Relaxed structures from a DFT study of an N vacancy near the interface of Si3N4 on the polar faces of GaN

They can include metastable forms and reference structures, such as a clean host or a free molecule. Learned potentials proposed many of the starting structures, and made any amorphous part.

A periodic cell (Ga150H42N291Si100, charge -1), relaxed in HSE06:
583
Lattice="11.0371 11.4701 0 -11.9201 11.4701 0 -0.2932 -0.2245 23.9293" pbc="T T T"
H -4.284 10.328 0.003
H 7.229 10.312 0.032
N -1.768 12.72 0.433
N 0.012 6.65 0.52
N 9.712 12.711 0.453
N -0.42 18.106 0.538
N -2.292 4.419 0.691
N -0.945 9.68 0.717
N -2.745 15.887 0.682
N 0.746 3.588 0.846
N -7.186 11.095 0.773
N 4.297 11.085 0.785
N -4.937 13.448 0.811
N 6.555 13.439 0.832
N -8.091 14.195 0.839
N 3.394 14.186 0.839
N 0.314 15.042 0.832
N 5.679 16.448 0.763
N -5.804 16.463 0.764
N 1.706 20.336 0.839
N -1.395 21.115 0.796
N 3.023 5.798 0.909
N -3.234 7.352 0.859
N -6.244 8.083 0.886
N 5.249 8.087 0.912
N 2.149 8.852 0.858
N -10.248 11.915 0.863
N 1.24 11.909 0.855
N 2.604 17.249 0.884
N -3.626 18.837 0.931
N -4.082 10.415 0.987
N 7.408 10.408 1.019
Ga -1.402 7.882 1.233
Ga -2.266 10.985 1.289
Ga 9.221 10.983 1.33
Ga -3.192 13.981 1.252
Ga 8.298 13.989 1.276
Ga 0.394 1.699 1.374
Ga 4.728 6.271 1.43
Ga 1.732 7.035 1.421
Ga 0.828 10.187 1.39
Ga -0.045 13.154 1.359
Ga 5.246 14.645 1.419
Ga -6.239 14.654 1.414
Ga -0.975 16.35 1.415
Ga 4.303 17.734 1.419
Ga 1.331 18.505 1.371
Ga -1.795 19.318 1.356
Ga 0.385 21.665 1.401
Ga 2.569 4.094 1.48
Ga -0.53 4.918 1.452
Ga -3.641 5.565 1.457
Ga -4.504 8.624 1.533
Ga -7.58 9.346 1.493
Ga 3.893 9.337 1.519
Ga 6.08 11.746 1.467
Ga -5.403 11.754 1.45
Ga -8.556 12.381 1.457
Ga 2.927 12.373 1.46
Ga 2.136 15.555 1.469
Ga -4.087 17.041 1.459
Ga 6.985 8.62 1.572
N -1.48 7.945 3.149
N 0.347 1.762 3.345
N -2.676 2.533 3.294
N 9.21 10.949 3.308
N -2.287 10.977 3.264
N -0.091 13.215 3.335
N -3.133 13.993 3.266
N -0.957 16.306 3.336
N -1.822 19.321 3.318
N 2.564 3.999 3.413
N -0.506 4.903 3.378
N -3.606 5.553 3.372
N 4.794 6.32 3.394
N 1.611 7.073 3.404
N -4.517 8.634 3.433
N -7.588 9.37 3.409
N 3.878 9.354 3.438
N 0.806 10.121 3.358
N -5.404 11.68 3.397
N 6.081 11.67 3.419
N -8.454 12.422 3.405
N 3.029 12.416 3.409
N -6.274 14.739 3.371
N 5.209 14.733 3.376
N 2.126 15.469 3.409
N -4.056 17.028 3.379
N 4.369 17.786 3.386
N 1.243 18.561 3.355
N 0.36 21.601 3.37
N 6.989 8.617 3.475
Ga -0.981 9.674 3.925
Ga -1.389 1.251 4.005
Ga 0.791 3.541 4.019
Ga -2.237 4.307 4.022
Ga 2.989 5.809 4
Ga -3.157 7.36 3.969
Ga -4.037 10.437 3.988
Ga 7.447 10.431 4.018
Ga -10.248 11.934 3.993
Ga 1.234 11.912 3.986
Ga -1.84 12.721 3.984
Ga -4.915 13.475 3.957
Ga 6.577 13.477 3.969
Ga -8.026 14.208 4.035
Ga 3.459 14.2 4.033
Ga 0.358 14.978 3.998
Ga -2.716 15.748 3.982
Ga -5.832 16.507 4.027
Ga 5.667 16.504 4.023
Ga 2.58 17.275 3.981
Ga -0.5 18.073 4.019
Ga -3.579 18.81 4.023
Ga 1.668 20.336 4.025
Ga -1.4 21.124 3.984
Ga -0.223 6.765 4.126
Ga -6.266 8.089 4.053
Ga 5.211 8.081 4.071
Ga 2.077 8.826 4.063
Ga 4.329 11.147 4.071
Ga -7.146 11.161 4.056
N 3.085 5.752 5.95
N -3.189 7.354 5.912
N -0.972 9.7 5.887
N -4.036 10.419 5.941
N -1.83 12.704 5.948
N -4.904 13.454 5.928
N 6.595 13.466 5.941
N -2.697 15.747 5.933
N 2.588 17.264 5.947
N -1.397 21.114 5.943
N -1.38 1.22 5.966
N 0.859 3.443 5.959
N -2.142 4.338 5.973
N -5.341 5.024 5.963
N -6.265 8.092 5.986
N 5.224 8.086 6.003
N 2.063 8.744 6.01
N 7.452 10.411 5.967
N -7.135 11.147 5.999
N 4.33 11.125 6.013
N -10.225 11.902 5.965
N 1.252 11.901 5.959
N -7.991 14.182 5.983
N 3.47 14.198 5.982
N 0.374 14.969 5.953
N -5.783 16.493 5.967
N -0.506 18.046 5.966
N -3.578 18.814 5.964
N 1.685 20.332 5.972
Ga -1.315 7.815 6.313
Ga -3.55 5.559 6.549
Ga 0.39 1.71 6.632
Ga -2.667 2.538 6.59
Ga 2.607 3.989 6.605
Ga -6.679 6.291 6.591
Ga 4.8 6.286 6.609
Ga -4.48 8.628 6.561
Ga 6.996 8.624 6.584
Ga 3.844 9.314 6.618
Ga -7.587 9.361 6.611
Ga -10.67 10.137 6.622
Ga 0.794 10.103 6.6
Ga -2.274 10.913 6.592
Ga 9.212 10.914 6.617
Ga -5.362 11.676 6.59
Ga 6.116 11.676 6.6
Ga -8.47 12.419 6.624
Ga 3.004 12.417 6.622
Ga -0.058 13.181 6.613
Ga -3.153 13.964 6.582
Ga -6.234 14.706 6.594
Ga 5.246 14.71 6.591
Ga 2.144 15.481 6.597
Ga -0.933 16.249 6.59
Ga -4.026 17.02 6.568
Ga 1.277 18.542 6.592
Ga -1.818 19.343 6.604
Ga -0.248 4.896 6.673
Ga 1.609 6.835 6.664
N -1.326 7.853 8.401
N -2.713 2.487 8.543
N -3.586 5.552 8.491
N -6.683 6.278 8.54
N -4.471 8.618 8.507
N 7.001 8.62 8.529
N -3.153 13.958 8.538
N -6.24 14.696 8.549
N 5.232 14.7 8.544
N -0.92 16.251 8.543
N -4.028 17.027 8.507
N 1.282 18.546 8.536
N 0.401 1.704 8.609
N 2.595 3.997 8.573
N -0.471 4.742 8.632
N 4.806 6.274 8.559
N 1.756 7.073 8.608
N -7.579 9.344 8.553
N 3.898 9.346 8.557
N -10.657 10.132 8.596
N 0.826 10.134 8.577
N -2.261 10.894 8.557
N 9.218 10.901 8.579
N -5.366 11.656 8.556
N 6.11 11.658 8.562
N -8.466 12.42 8.583
N 3.008 12.427 8.579
N -0.047 13.187 8.588
N 2.143 15.479 8.556
N -1.806 19.365 8.555
Ga -2.263 4.288 9.129
Ga -5.335 5.013 9.146
Ga -0.037 6.58 9.126
Ga -3.097 7.347 9.055
Ga -6.229 8.069 9.131
Ga 5.236 8.07 9.145
Ga -2.705 15.76 9.129
Ga -0.489 18.061 9.138
Ga -3.582 18.817 9.124
Ga -1.384 1.222 9.198
Ga 3.035 5.777 9.223
Ga -9.337 8.846 9.22
Ga 2.142 8.846 9.222
Ga -0.927 9.626 9.206
Ga -4.029 10.384 9.174
Ga 7.445 10.391 9.19
Ga -7.15 11.128 9.175
Ga 4.323 11.129 9.171
Ga -1.825 12.68 9.183
Ga -4.917 13.437 9.187
Ga 6.56 13.442 9.182
Ga -8.008 14.204 9.222
Ga 3.463 14.21 9.211
Ga 0.399 14.972 9.233
Ga -5.779 16.476 9.163
Ga 2.582 17.26 9.194
Ga 0.855 3.485 9.269
Ga -10.204 11.895 9.287
Ga 1.266 11.894 9.269
Ga -1.37 21.14 9.284
N -3.114 7.372 10.992
N -3.57 18.838 11.041
N -1.409 1.234 11.141
N -2.28 4.328 11.061
N -5.328 4.977 11.101
N -0.057 6.63 11.058
N -6.223 8.033 11.07
N 5.252 8.035 11.085
N -4.044 10.383 11.148
N -7.188 11.078 11.114
N 4.287 11.082 11.112
N -1.848 12.703 11.126
N -2.712 15.8 11.055
N -5.767 16.442 11.116
N 2.571 17.264 11.143
N -0.495 18.096 11.06
N 3.02 5.785 11.169
N -9.326 8.821 11.18
N 2.154 8.828 11.187
N 7.434 10.386 11.163
N -4.916 13.42 11.158
N 6.557 13.423 11.155
N -8.01 14.212 11.18
N 3.462 14.219 11.169
N 0.395 14.99 11.232
N 0.844 3.508 11.267
N -0.918 9.722 11.278
N -10.192 11.883 11.27
N 1.281 11.887 11.255
N -1.361 21.202 11.321
Ga -0.511 4.858 11.636
Ga -2.701 2.556 11.698
Ga -3.594 5.622 11.695
Ga -6.671 6.239 11.699
Ga 4.809 6.239 11.716
Ga -1.38 7.887 11.72
Ga -4.464 8.569 11.681
Ga 7.003 8.577 11.707
Ga -7.537 9.266 11.74
Ga 3.936 9.272 11.748
Ga -5.433 11.615 11.716
Ga 6.039 11.621 11.716
Ga -3.136 14.022 11.696
Ga -0.95 16.327 11.651
Ga -4.039 17.083 11.717
Ga -1.824 19.357 11.734
Ga 1.68 7.043 11.808
Ga -2.336 10.98 11.825
Ga -0.08 13.173 11.838
Ga -6.242 14.676 11.778
Ga 5.234 14.682 11.765
Ga 1.24 18.511 11.815
Ga 0.36 1.696 11.86
Ga 2.617 4.037 11.936
Ga 9.133 10.993 11.861
Ga -8.418 12.418 11.863
Ga 3.054 12.422 11.852
Ga 2.171 15.513 11.917
Ga -10.543 10.094 12.007
Ga 0.927 10.093 11.988
H 0.208 1.484 13.402
H 3.311 12.578 13.44
H -0.223 12.99 13.383
H -8.158 12.574 13.45
N -2.966 14.413 13.549
N -2.529 2.942 13.551
N -0.678 5.193 13.58
N -3.387 5.77 13.618
N -6.458 6.084 13.599
N 5.029 6.083 13.613
N -1.482 7.812 13.622
N -4.492 8.265 13.579
N 6.986 8.267 13.599
N -5.808 11.473 13.551
N 5.67 11.476 13.552
N -1.116 16.66 13.587
N -3.827 17.235 13.633
N -1.923 19.277 13.632
N 1.4 7.123 13.738
N -7.418 8.664 13.738
N 4.06 8.665 13.747
N 0.959 18.594 13.74
N 2.959 4.269 13.811
N 2.51 15.74 13.799
N -2.892 11.466 13.936
N 8.586 11.464 13.944
N -6.338 14.591 13.879
N 5.137 14.592 13.871
H -0.01 4.531 13.998
N -9.91 9.807 13.963
N 1.566 9.807 13.96
H -0.45 15.998 14.009
Si -2.317 4.567 14.066
Si -3.075 7.407 14.14
H -7.208 9.599 14.118
H 4.267 9.598 14.129
H -5.369 14.842 14.1
H 6.106 14.845 14.089
Si -2.757 16.033 14.077
Si -5.979 7.595 14.184
Si 5.498 7.596 14.198
Si -3.518 18.875 14.152
Si -0.219 6.829 14.255
Si -0.659 18.298 14.264
Si -7.361 16.105 14.368
Si 4.113 16.105 14.357
H 0.459 2.649 14.462
Si 2.381 8.33 14.479
H -2.152 10.969 14.478
H 9.324 10.97 14.491
H 0.017 14.121 14.465
Si 1.944 19.801 14.479
Si -4.512 11.177 14.621
Si 6.962 11.177 14.625
Si -6.311 12.798 14.582
Si 5.167 12.801 14.582
Si -3.074 13.177 14.711
Si 8.401 13.181 14.715
N 0.56 3.391 15.157
N 0.119 14.862 15.16
Si 2.181 3.904 15.276
Si -10.577 10.591 15.258
Si 0.902 10.591 15.253
N -4.655 12.839 15.286
N 6.821 12.841 15.289
Si 1.739 15.376 15.271
N -10.39 12.267 15.515
N 1.087 12.268 15.509
N -2.268 4.322 15.735
N -0.799 10.643 15.677
N -2.707 15.788 15.743
N -1.241 22.114 15.681
N -3.01 7.85 15.85
N 2.928 14.207 15.849
N -1.372 1.833 15.911
N -5.783 7.643 15.897
N 5.695 7.642 15.91
N -4.886 10.17 15.925
N 6.591 10.171 15.93
N -7.257 11.931 15.906
N 4.221 11.933 15.905
N -1.812 13.302 15.908
N -8.551 14.206 15.855
N -3.451 19.32 15.86
N -0.391 6.78 16.008
N -0.831 18.249 16.015
N -7.215 16.295 16.099
N 4.26 16.296 16.089
Si -0.861 3.458 16.166
N -8.67 8.036 16.169
N 2.806 8.037 16.172
Si -1.3 14.924 16.172
Si -0.092 0.801 16.284
H -2.426 5.11 16.347
Si -0.533 12.27 16.28
Si -8.892 12.644 16.285
Si 2.585 12.644 16.28
N 1.95 5.249 16.406
Si -4.439 8.582 16.433
Si 7.038 8.584 16.44
H -2.868 16.577 16.354
N 1.508 16.719 16.405
Si -1.673 7.577 16.891
Si -7.097 7.923 16.895
Si 4.377 7.925 16.901
N -10.187 10.02 16.897
N 1.291 10.023 16.895
Si -6.202 10.862 16.916
Si 5.274 10.863 16.919
Si -2.113 19.047 16.898
Si -7.388 14.806 16.99
Si 4.092 14.806 16.983
Si 0.491 5.748 17.15
H -5.511 13.514 17.066
H 5.969 13.513 17.066
Si 3.443 5.39 17.208
Si 3.004 16.86 17.204
Si 0.051 17.216 17.155
Si -0.36 10.194 17.296
Si -0.801 21.664 17.301
N -7.229 9.572 17.52
N 4.247 9.574 17.523
N -0.411 4.21 17.609
Si -8.962 9.157 17.597
Si 2.513 9.159 17.597
N -0.851 15.68 17.614
N -6.234 13.82 17.721
N 5.245 13.819 17.719
H -4.665 6.044 17.837
H -5.108 17.519 17.845
N -1.177 8.91 17.931
N -9.328 12.821 17.93
N 2.15 12.823 17.925
N -1.617 20.38 17.937
N -0.14 0.31 18.006
N -0.582 11.78 18.002
N -2.077 6.428 18.085
N 4.062 6.696 18.103
N -4.395 8.765 18.148
N -2.518 17.898 18.092
N 3.625 18.165 18.099
N 3.497 4 18.208
N 7.084 8.767 18.154
N -5.078 11.588 18.172
N 6.401 11.588 18.177
N 3.06 15.47 18.204
H -9.876 12.082 18.341
H 1.603 12.083 18.337
N 0.604 6.746 18.581
N 0.163 18.215 18.587
H -3.179 13.612 18.675
H 8.299 13.61 18.683
Si -3.547 5.988 18.794
Si -3.989 17.461 18.8
Si -4.112 10.359 18.872
Si 7.366 10.36 18.88
Si -9.246 14.195 18.943
Si 2.239 14.194 18.941
Si -1.414 3.888 19.048
N -1.824 2.207 19.119
N -2.267 13.677 19.116
Si -1.857 15.36 19.051
Si -6.021 12.746 19.153
Si 5.457 12.746 19.155
N -3.121 4.425 19.341
N -9.367 8.845 19.332
N 2.111 8.844 19.331
N -3.563 15.896 19.343
Si -1.11 0.683 19.424
Si -0.908 6.511 19.37
Si -1.553 12.153 19.417
Si -1.35 17.982 19.377
N -2.501 10.671 19.491
N 8.978 10.672 19.497
Si -1.371 9.295 19.631
Si -1.813 20.766 19.636
Si -4.976 8.124 19.714
Si 6.503 8.124 19.719
Si 4.275 6.276 19.823
Si 3.837 17.745 19.821
Si 1.602 7.263 19.933
Si 1.163 18.735 19.936
N 1.304 3.027 19.972
N -6.945 11.403 19.951
N 4.539 11.398 19.956
N 0.869 14.5 19.969
N -0.544 4.976 20.07
N -8.099 13.759 20.12
N 3.387 13.752 20.115
N -0.986 16.446 20.075
N -3.98 6.858 20.241
N -6.494 16.372 20.177
N 4.986 16.37 20.177
N -4.422 18.329 20.249
N 2.564 5.859 20.268
N -1.581 7.772 20.309
N -6.582 7.924 20.267
N 4.896 7.923 20.269
N -4.843 9.755 20.309
N 6.641 9.752 20.319
N 2.124 17.331 20.268
N -2.025 19.243 20.317
Si -4.365 4.046 20.442
N -5.522 13.95 20.365
N 5.961 13.949 20.364
Si -4.812 15.517 20.44
N -9.783 11.791 20.508
N 1.699 11.788 20.506
Si 1.126 4.655 20.614
N -0.027 9.891 20.579
Si -9.759 10.065 20.573
Si 1.719 10.061 20.573
Si 0.688 16.127 20.613
N -0.467 21.36 20.582
Si -6.696 9.742 20.797
Si 4.783 9.738 20.804
Si -8.148 12.201 20.802
Si 3.334 12.194 20.805
Si -7.024 14.833 20.76
Si 4.458 14.83 20.758
N -0.49 0.934 21.143
Si 1.128 1.603 21.061
H -0.384 10.704 21.094
N -0.929 12.408 21.135
Si 0.692 13.071 21.053
H -0.825 22.172 21.099
Si -2.784 7.371 21.46
N 0.696 7.36 21.539
H 0.149 8.218 21.489
Si -3.228 18.842 21.469
N 0.253 18.831 21.546
H -0.291 19.691 21.495
N -8.338 9.89 21.664
N 3.141 9.887 21.667
Si -4.214 10.095 21.905
Si 7.262 10.09 21.919
N -3.55 11.753 22.142
N -4.116 4.301 22.179
N 7.928 11.745 22.161
N -4.562 15.776 22.176
N 0.772 4.828 22.319
N -1.934 6.024 22.348
N -3.278 8.745 22.299
N 8.199 8.739 22.321
N 0.332 16.301 22.32
N 5.529 10.144 22.403
N -5.948 10.154 22.393
N -7.409 15.105 22.414
N 4.074 15.096 22.413
N -2.377 17.497 22.357
Si -1.674 1.259 22.517
N 1.668 2.305 22.546
N -1.361 3.033 22.528
H -4.353 12.293 22.48
H 7.128 12.283 22.509
N -7.85 12.412 22.475
N 3.631 12.403 22.479
Si -2.116 12.735 22.503
N 1.233 13.773 22.537
N -1.801 14.51 22.517
H -5.997 6.109 22.562
H 5.484 6.12 22.56
Si -0.167 6.235 22.641
Si -0.612 17.705 22.644
Si -2.509 4.399 22.846
Si -2.955 15.87 22.839
Si -6.142 16.194 22.944
Si 5.34 16.184 22.945
Si -7.427 10.832 22.955
Si 4.051 10.822 22.964
Si -8.5 13.878 23.05
Si 2.984 13.871 23.05
Si -0.065 14.825 23.041
Si 0.371 3.359 23.054
H -1.27 9.495 23.628
H 1.466 20.112 23.749
H -1.759 20.875 23.707
H -3.634 7.25 23.782
H -6.509 7.903 23.798
H 4.991 7.92 23.825
H 1.914 8.599 23.768
H -3.97 18.776 23.852
